Relaxed structures: InSb/Hg0.5Cd0.5Te on InSb(110)

Each layer is strained to the substrate's lattice, and an alloy is one quasirandom cell.

Bulk Hg0.5Cd0.5Te, strained in its (110) plane (8 Cd, 8 Hg and 16 Te atoms), relaxed in r2SCAN+rVV10:
32
Lattice="9.2306 0 0 0 13.054 0 0 0 9.2435" pbc="T T T"
Cd 4.616 0 1.155
Hg 9.23 -0.001 1.154
Te 2.307 4.895 1.156
Te 6.924 4.891 1.154
Hg 0 6.528 1.155
Hg 4.616 6.526 1.155
Te 2.312 11.422 1.152
Te 6.917 11.416 1.155
Te 0.001 1.627 3.468
Te 4.614 1.622 3.466
Hg 2.308 3.263 3.466
Hg 6.922 3.261 3.467
Te 4.619 8.157 3.469
Te 9.228 8.162 3.466
Hg 2.309 9.792 3.467
Cd 6.922 9.792 3.467
Cd -0.001 0 5.778
Cd 4.616 0 5.778
Te 2.309 4.899 5.776
Te 6.919 4.895 5.781
Cd 4.615 6.528 5.777
Hg 9.23 6.53 5.778
Te 2.308 11.427 5.783
Te 6.923 11.422 5.777
Te 4.62 1.628 8.089
Te 9.227 1.632 8.084
Hg 2.308 3.265 8.087
Cd 6.923 3.264 8.088
Te 0 8.167 8.089
Te 4.615 8.162 8.083
Cd 2.308 9.792 8.088
Cd 6.922 9.792 8.087

A superlattice of the two layers (16 Cd, 16 Hg, 32 In, 32 Sb and 32 Te atoms), relaxed in r2SCAN:
128
Lattice="9.2306 0 0 0 13.054 0 0 0 36.9481" pbc="T T T"
Sb 6.924 4.92 1.107
Sb 2.308 11.466 1.119
Sb 6.923 11.462 1.116
In 4.617 0.011 1.227
In 9.229 0.011 1.224
Sb 2.306 4.991 1.199
In 4.647 6.554 1.238
In 9.198 6.558 1.236
Sb 4.622 1.739 3.457
Sb 9.224 1.738 3.455
In 2.307 3.357 3.488
In 6.923 3.384 3.46
Sb 4.618 8.278 3.466
Sb 9.228 8.278 3.468
In 2.308 9.911 3.456
In 6.923 9.917 3.461
In 0 0.102 5.758
In 4.615 0.103 5.761
Sb 2.308 4.997 5.788
Sb 6.923 4.996 5.779
In 4.616 6.629 5.76
In 9.23 6.63 5.762
Sb 2.308 11.524 5.777
Sb 6.923 11.526 5.782
Sb 0 1.735 8.067
Sb 4.615 1.734 8.072
In 2.308 3.366 8.092
In 6.923 3.366 8.086
Sb 0 8.263 8.07
Sb 4.615 8.263 8.068
In 2.308 9.895 8.084
In 6.923 9.894 8.085
In 0 0.103 10.372
In 4.615 0.102 10.378
Sb 2.307 4.999 10.397
Sb 6.923 4.999 10.393
In 0 6.63 10.373
In 4.615 6.629 10.372
Sb 2.307 11.526 10.392
Sb 6.923 11.525 10.393
Sb 0 1.736 12.676
Sb 4.615 1.735 12.684
In 2.308 3.366 12.705
In 6.922 3.367 12.704
Sb 0 8.262 12.679
Sb 4.615 8.264 12.674
In 2.308 9.895 12.702
In 6.923 9.895 12.703
In 0 0.106 14.981
In 4.615 0.133 15.008
Sb 2.311 5 15.013
Sb 6.92 5 15.012
In 0 6.627 14.981
In 4.615 6.633 14.976
Sb 2.314 11.54 15.002
Sb 6.916 11.54 15.003
Sb 0 1.73 17.275
In 2.339 3.297 17.266
In 6.891 3.297 17.266
Sb 0.001 8.237 17.284
Sb 4.615 8.233 17.289
In 2.309 9.841 17.255
In 6.922 9.838 17.252
Sb 4.615 1.657 17.366
Hg 0.003 0.078 19.443
Hg 0 6.564 19.445
Hg 4.617 6.568 19.456
Te 2.308 4.851 19.648
Cd 4.616 13.009 19.573
Te 6.923 4.847 19.651
Te 2.288 11.367 19.653
Te 6.944 11.365 19.651
Te 0 1.493 21.93
Te 4.613 1.504 21.943
Hg 2.297 3.135 21.928
Hg 6.932 3.13 21.93
Te 4.624 8.027 21.925
Te 9.224 8.024 21.914
Hg 2.306 9.64 21.94
Cd 6.925 9.657 21.935
Te 2.309 4.791 24.227
Te 6.918 4.785 24.234
Cd 4.616 6.421 24.244
Hg 9.228 6.426 24.241
Te 2.309 11.314 24.235
Te 6.923 11.311 24.23
Cd 0.001 12.939 24.251
Cd 4.616 12.944 24.259
Hg 2.307 3.166 26.539
Cd 6.924 3.16 26.541
Te 4.615 8.054 26.549
Cd 2.308 9.683 26.542
Cd 6.921 9.687 26.542
Te 4.621 1.523 26.561
Te 9.227 1.525 26.55
Te 9.229 8.06 26.555
Te 2.313 11.316 28.849
Te 2.306 4.788 28.858
Te 6.925 4.785 28.852
Hg 0.001 6.428 28.869
Hg 4.615 6.421 28.867
Te 6.915 11.311 28.854
Cd 4.615 12.955 28.871
Hg 9.23 12.951 28.867
Te 0.001 1.515 31.187
Te 4.613 1.512 31.188
Hg 2.306 3.158 31.164
Hg 6.923 3.152 31.155
Te 4.621 8.05 31.186
Te 9.227 8.056 31.185
Hg 2.31 9.686 31.157
Cd 6.922 9.69 31.16
Te 2.312 4.762 33.492
Te 6.915 4.773 33.479
Hg 0.008 6.386 33.47
Cd 4.606 6.398 33.475
Te 2.308 11.306 33.485
Te 6.923 11.312 33.475
Cd 0.005 12.936 33.494
Cd 4.612 12.937 33.497
Te 0.021 1.576 35.781
Te 4.597 1.575 35.783
Cd 6.926 3.216 35.848
Te 4.615 8.09 35.775
Te 9.229 8.095 35.778
Cd 2.308 9.767 35.864
Cd 6.922 9.772 35.853
Hg 2.309 3.339 35.979
